Relaxed structures: amorphous Co50Fe38B12

A learned potential made each cell by melting and quenching, and DFT then relaxed it at 0 K.

A cell of the glass, with its volume free (12 B, 50 Co and 38 Fe atoms), relaxed in r2SCAN:
100
Lattice="10.226 0 0 0 10.226 0 0 0 10.226" pbc="T T T"
B 6.19 3.134 0.036
Co 7.078 5.255 0.221
Co 6.899 1.224 0.287
B 2.81 4.861 0.584
Co 6.425 8.997 0.63
Fe 5.399 6.885 0.652
Fe 2.721 7.038 0.725
Co 0.569 2.768 0.809
Co 4.75 4.397 0.759
Co 4.599 1.911 0.901
Fe 2.416 1.019 1.024
Co 0.316 0.135 1.362
Co 4.097 9.471 1.352
Fe 0.898 5.508 1.488
Co 8.809 4.384 1.654
Co 7.996 7.094 1.663
Fe 0.2 7.871 1.798
Fe 8.935 1.862 1.883
Co 2.652 3.213 1.891
Fe 8.275 9.653 1.942
Fe 6.761 3.015 2.042
Fe 5.981 0.42 2.364
Fe 6.261 5.523 2.473
Co 4.115 7.479 2.608
Fe 3.147 5.359 2.671
Co 2.163 9.242 2.657
B 1.956 7.105 2.779
Fe 6.274 8.08 3.028
Co 3.647 1.248 3.134
Co 1.119 1.475 3.112
Co 4.645 3.509 3.099
Co 0.642 3.766 3.118
B 7.772 0.997 3.494
Fe 8.935 5.369 3.689
Co 9.619 0.165 3.847
Co 8.653 7.866 3.79
Co 8.577 2.922 3.908
Co 0.668 8.121 4.119
Co 1.046 5.846 4.19
Fe 4.56 9.495 4.203
Co 6.053 1.669 4.328
Fe 6.546 4.049 4.409
Fe 4.821 5.851 4.433
Fe 3.058 7.526 4.615
Co 7.213 9.598 4.674
Co 2.208 2.324 4.945
Fe 7.159 6.481 4.967
Fe 2.084 10.003 5.011
B 3.882 0.989 5.15
Co 2.809 4.648 5.084
Co 4.401 2.984 5.342
Fe 0.158 3.637 5.414
Fe 8.257 1.427 5.703
Co 5.476 7.954 5.833
Co 9.64 9.134 5.826
Fe 9.556 6.388 5.855
Fe 8.195 4.326 6.034
Co 0.514 1.129 6.185
Fe 1.444 7.745 6.264
Fe 5.543 0.559 6.381
Co 5.697 5.253 6.496
Co 6.257 2.896 6.649
Co 3.663 6.462 6.682
B 7.454 10.007 6.725
Fe 7.699 7.981 6.836
Co 1.522 5.517 6.852
Fe 3.679 9.004 6.934
Fe 3.066 1.358 7.076
Fe 1.566 3.204 7.352
Co 3.832 3.896 7.431
Co 9.439 2.376 7.617
Fe 1.329 9.593 7.664
B 7.733 3.554 7.868
Co 9.711 4.693 7.938
Co 7.755 5.853 7.866
Co 9.151 9.961 7.894
Fe 9.964 7.35 8.028
Co 7.379 1.38 8.116
Co 5.662 7.042 8.15
Co 6.085 9.524 8.346
Co 2.233 7.395 8.458
Fe 5.114 2.056 8.718
Co 5.983 4.339 8.658
Fe 3.891 5.64 9.038
Fe 1.105 1.197 9.058
B 0.422 3.207 9.096
Co 3.48 0.368 9.152
Fe 1.415 5.203 9.32
Fe 7.618 7.729 9.36
Co 4.22 8.357 9.395
Fe 2.848 3.041 9.541
B 7.826 9.868 9.602
Co 8.246 3.246 9.742
Co 9.172 1.095 9.871
Fe 9.741 8.882 9.897
B 0.857 7.194 10.011
B 5.217 0.187 10.113
Co 9.336 6.258 10.116
B 9.904 4.39 10.161
Co 1.883 9.105 10.184

A cell of the glass, with its volume free (12 B, 50 Co and 38 Fe atoms), relaxed in r2SCAN:
100
Lattice="10.2202 0 0 0 10.2202 0 0 0 10.2202" pbc="T T T"
Co 7.129 9.773 0.072
Co 8.837 1.791 0.176
Fe 6.429 2.513 0.321
Fe 8.823 4.112 0.531
Fe 2.491 6.622 0.465
Co 3.158 9.268 0.489
B 5.279 9.037 0.643
Fe 0.568 8.137 0.84
Co 4.644 4.043 1.111
Co 8.677 6.367 1.13
B 8.277 8.313 1.068
Co 4.598 7.143 1.234
Fe 9.31 10.021 1.227
Fe 4.4 1.024 1.268
Fe 0.819 4.624 1.42
Fe 1.385 0.478 1.679
Fe 2.545 2.696 1.823
Co 6.75 0.588 2.106
Co 10.205 2.538 2.137
Fe 6.496 5.327 2.099
Co 6.7 8.033 2.246
Co 7.878 2.696 2.269
Fe 3.094 5.273 2.53
Fe 2.593 8.206 2.489
Co 0.797 6.563 2.558
B 0.545 9.117 2.597
Co 4.827 9.234 2.704
Co 5.506 2.674 2.844
Co 9.119 8.148 2.935
Co 9.087 4.882 2.994
Fe 3.061 0.535 3.319
Fe 9.387 0.469 3.432
Co 4.66 6.767 3.564
B 4.929 4.536 3.698
Fe 3.5 2.863 4.023
Fe 1.157 4.247 3.97
Fe 7.55 6.7 3.971
Co 7.336 9.579 4.082
Co 1.113 1.698 4.165
Fe 7.111 4.028 4.179
Co 7.18 1.635 4.314
Co 9.216 2.902 4.284
Fe 2.222 6.803 4.46
Fe 1.148 9.315 4.476
Co 4.981 0.644 4.605
Fe 9.948 6.433 4.628
Co 3.648 8.69 4.704
Co 5.881 8.189 5.089
Co 5.892 5.619 5.226
Fe 3.474 5.017 5.265
Co 9.208 8.59 5.324
Fe 5.305 3.102 5.65
Co 2.667 0.397 5.799
Co 9.169 0.855 5.762
B 0.847 7.688 5.786
Co 2.228 2.967 5.924
Co 8.586 5.049 5.958
B 7.404 9.133 6.067
B 0.895 1.339 6.218
Fe 10.169 3.259 6.322
Co 1.174 5.456 6.279
Co 7.675 2.77 6.367
Fe 6.431 0.702 6.471
Fe 7.535 7.109 6.567
Co 2.599 7.991 6.726
Co 4.579 9.415 6.758
B 4.741 4.877 6.892
Co 4.851 6.906 6.921
Fe 0.748 9.593 7.031
Co 4.191 1.563 7.097
Co 6.632 4.887 7.385
Fe 9.952 7.206 7.378
Co 8.641 9.508 7.547
B 9.794 5.093 7.629
Co 3.358 3.78 7.672
Co 1.923 1.705 7.982
Fe 9.804 1.567 8.067
Co 2.603 6.03 8.119
Fe 6.461 8.744 8.062
Co 5.777 2.925 8.202
Co 2.957 9.945 8.337
Co 8.538 3.627 8.424
Co 1.03 3.931 8.35
B 6.287 6.636 8.361
Fe 7.44 1.267 8.51
Co 8.311 6.071 8.71
Fe 1.601 8.053 8.899
Fe 4.287 7.92 9.005
Fe 5.168 0.366 9.066
Fe 4.658 5.412 9.111
B 8.945 0.058 9.367
Co 9.11 8.225 9.46
Co 0.764 10.209 9.545
Co 3.826 2.399 9.579
Fe 0.341 5.921 9.57
Fe 2.62 4.36 10.046
Co 6.719 4.843 9.951
B 2.527 0.978 10.119
Co 1.028 2.419 10.172
Fe 6.676 7.326 10.218

A cell of the glass, with its volume free (12 B, 50 Co and 38 Fe atoms), relaxed in r2SCAN:
100
Lattice="10.2142 0 0 0 10.2142 0 0 0 10.2142" pbc="T T T"
Co 3.981 6.881 0.077
Co 2.585 2.718 0.437
Fe 0.241 3.788 0.414
Co 4.564 4.575 0.428
B 7.445 0.879 0.517
Fe 5.422 2.305 0.484
Fe 8.548 5.179 0.745
Fe 6.411 6.582 0.712
Co 5.173 8.772 0.85
Fe 7.891 2.833 1.147
B 6.485 4.394 1.146
Co 0.224 9.012 1.109
Co 3.712 0.577 1.174
Co 0.502 6.243 1.157
Co 7.577 8.814 1.213
Co 1.039 1.075 1.553
Fe 2.651 8.505 1.56
B 9.751 2.393 1.942
Fe 2.729 5.873 1.946
Co 8.837 0.517 1.989
Fe 6.247 0.319 2.15
B 4.449 7.354 2.053
B 2.608 1.964 2.391
Co 3.663 3.635 2.408
Co 1.229 3.527 2.497
Fe 5.181 5.479 2.557
Fe 8.828 7.356 2.632
Co 7.472 5.291 2.82
Co 6.187 3.137 2.86
Co 1.215 7.48 3.189
Fe 6.314 7.809 3.181
Co 4.341 9.199 3.189
Fe 2.203 0.126 3.261
Fe 4.537 1.519 3.277
B 7.789 9.498 3.287
Co 8.946 3.558 3.457
Co 0.01 5.536 3.503
Fe 10.056 9.431 3.696
Fe 0.147 1.679 3.85
Fe 3.637 6.941 3.925
Fe 7.707 1.493 3.972
Co 2.252 4.976 4.234
Fe 2.535 2.408 4.501
B 0.689 3.614 4.461
Fe 4.383 4.101 4.592
B 9.877 7.397 4.697
Co 6.155 10.049 4.702
Co 5.921 6.008 4.827
Co 6.989 3.878 4.886
Co 8.266 6.097 4.855
Co 2.335 8.692 4.863
Co 8.054 8.48 5.045
B 1.25 0.399 5.196
Fe 3.636 0.312 5.277
Fe 5.525 2.074 5.495
Fe 4.87 8.267 5.548
Co 9.295 0.486 5.596
Fe 1.418 6.561 5.785
Fe 10.068 4.717 5.975
Co 8.666 2.701 6.062
Co 0.807 2.307 6.201
Co 3.978 6.162 6.188
Fe 0.361 8.852 6.165
Fe 2.339 4.298 6.586
B 6.427 9.051 6.678
Fe 7.192 0.807 6.776
Co 3.431 2.26 6.774
Fe 5.265 4.267 6.844
Fe 7.662 4.909 6.849
Co 6.711 7.05 6.833
Fe 9.287 6.972 6.907
Co 1.979 0.379 7.249
B 7.004 2.979 7.181
Co 2.698 8.399 7.225
Fe 4.755 0.06 7.303
Co 8.361 9.109 7.371
B 1.108 7.261 7.676
Co 9.834 0.927 7.829
Co 5.459 2.171 8.118
Co 2.816 6.095 8.135
Fe 4.779 8.002 8.085
Fe 9.17 3.515 8.413
Co 1.373 2.736 8.498
Co 0.258 8.874 8.549
Fe 0.264 5.584 8.647
Fe 5.421 5.803 8.626
Co 3.759 3.748 8.682
Co 8.011 5.976 8.806
Co 7.61 1.793 8.947
Co 3.503 1.361 9.038
Fe 6.992 8.126 9.05
Co 6.73 4.003 9.295
Co 3.462 9.291 9.438
Co 5.877 0.118 9.519
Co 8.643 9.825 9.642
Co 1.459 0.265 9.677
Fe 1.72 7.534 9.735
Fe 9.676 1.611 10.116
Co 2.206 4.961 10.09
Co 9.147 7.437 10.116

A cell of the glass, with its volume free (12 B, 50 Co and 38 Fe atoms), relaxed in r2SCAN:
100
Lattice="10.2284 0 0 0 10.2284 0 0 0 10.2284" pbc="T T T"
Fe 6.272 1.835 0.213
Co 5.26 6.662 0.199
Fe 2.799 7.495 0.459
Co 3.526 4.954 0.704
Co 8.005 0.07 0.786
Co 3.836 2.389 0.915
Fe 6.234 8.638 0.908
B 9.814 9.42 1.031
Co 10.074 1.656 1.063
Fe 1.541 3.52 1.054
Fe 7.694 4.011 1.147
Co 1.739 9.719 1.096
Co 9.547 5.975 1.261
Co 8.423 8.028 1.819
B 3.427 0.511 1.857
Co 5.616 0.606 2.044
Co 5.689 3.325 2.085
Co 4.145 8.817 2.057
Fe 7.919 1.962 2.243
Fe 0.542 7.89 2.334
Co 9.849 3.872 2.367
Fe 6.952 6.084 2.446
Fe 4.349 6.409 2.4
Fe 1.714 1.674 2.46
Fe 1.674 5.781 2.462
Co 3.363 4.035 2.753
B 2.58 7.717 2.769
Fe 10.011 10.105 2.938
Fe 3.924 1.905 3.344
Co 6.299 8.153 3.419
Co 2.381 9.797 3.503
Co 9.318 6.042 3.649
Fe 7.62 0.174 3.674
Co 9.824 2.008 3.828
Fe 7.765 4.064 3.757
Co 1.527 3.662 3.998
Fe 5.406 4.604 3.995
Co 6.113 2.1 4.156
B 5.404 6.589 4.228
Fe 8.693 8.272 4.222
Fe 5.136 9.961 4.162
Fe 3.831 7.956 4.421
B 9.765 3.968 4.488
Co 3.124 5.725 4.484
Co 1.304 7.744 4.532
Co 1.715 1.414 4.931
B 6.925 9.09 5.168
Fe 3.728 3.436 5.335
Fe 0.048 9.952 5.326
Co 8.234 2.232 5.439
Fe 0.801 5.492 5.351
Co 3.973 1.052 5.497
B 8.231 0.035 5.64
Fe 7.112 6.735 5.57
Co 8.643 4.896 5.899
Co 2.661 9.478 5.921
Fe 6.374 3.663 5.984
Co 9.703 7.286 6.034
Fe 0.432 2.945 6.249
Fe 4.855 5.888 6.243
Co 6.352 0.668 6.254
Fe 5.22 8.606 6.363
Co 2.841 7.214 6.498
B 1.143 8.453 6.621
B 4.879 2.122 6.841
Co 2.491 4.85 6.787
Co 7.702 8.859 7.061
Co 2.708 2.333 7.224
Fe 1.186 0.571 7.294
Co 8.955 0.939 7.312
Co 3.958 0.225 7.68
Co 8.622 3.423 7.654
Co 4.548 3.947 7.663
Co 0.194 4.89 7.82
Co 8.553 6.497 7.839
Co 6.664 5.075 7.861
Co 9.871 8.801 7.863
Fe 6.613 2.308 8.01
Fe 1.272 6.887 8.141
Fe 6.271 7.341 8.296
Co 4.135 8.172 8.493
Co 0.447 2.392 8.68
Fe 3.753 5.906 8.717
Fe 2.07 9.155 8.759
Co 6.175 9.842 8.784
B 8.19 10.209 8.837
Co 4.429 2.015 8.969
Fe 2.293 3.867 8.959
B 7.501 3.83 9.316
B 9.727 6.257 9.434
Co 10.156 0.128 9.521
Co 8.445 1.954 9.59
Fe 8.302 8.248 9.6
Co 2.174 1.247 9.746
Fe 9.633 4.098 9.929
Fe 5.497 4.207 9.895
Co 7.548 5.987 10.121
Co 1.36 5.658 10.175
Co 0.388 7.946 10.154
Fe 4.135 9.997 10.18
